Relaxed crystal structures

ZrCoSi (Pnma), relaxed in PBE:
{"group": "Pnma", "cell": {"a": 6.471, "b": 3.856, "c": 7.128}, "sites": [["Zr", "4c", 0.0067, 0.25, 0.1937], ["Co", "4c", 0.144, 0.25, 0.569], ["Si", "4c", 0.2828, 0.25, 0.8958]]}

ScCoAs (Pnma), relaxed in PBE:
{"group": "Pnma", "cell": {"a": 6.441, "b": 3.918, "c": 7.195}, "sites": [["Sc", "4c", 0.0148, 0.25, 0.1912], ["Co", "4c", 0.1506, 0.25, 0.5638], ["As", "4c", 0.2761, 0.25, 0.886]]}

HfZrNi2Si2 (P21/m), no spin, relaxed in PBE:
{"group": "P2_1/m", "cell": {"a": 6.458, "b": 3.805, "c": 7.27, "beta": 89.86}, "sites": [["Zr", "2e", 0.0173, 0.25, 0.186], ["Hf", "2e", 0.5169, 0.25, 0.3151], ["Ni", "2e", 0.1428, 0.25, 0.5617], ["Ni", "2e", 0.6391, 0.25, 0.9384], ["Si", "2e", 0.2737, 0.25, 0.8851], ["Si", "2e", 0.7721, 0.25, 0.6135]]}

HfCoAs (Pnma), no spin, relaxed in PBE:
{"group": "Pnma", "cell": {"a": 6.466, "b": 3.822, "c": 7.261}, "sites": [["Hf", "4c", 0.0201, 0.25, 0.1864], ["Co", "4c", 0.1388, 0.25, 0.5636], ["As", "4c", 0.2683, 0.25, 0.884]]}
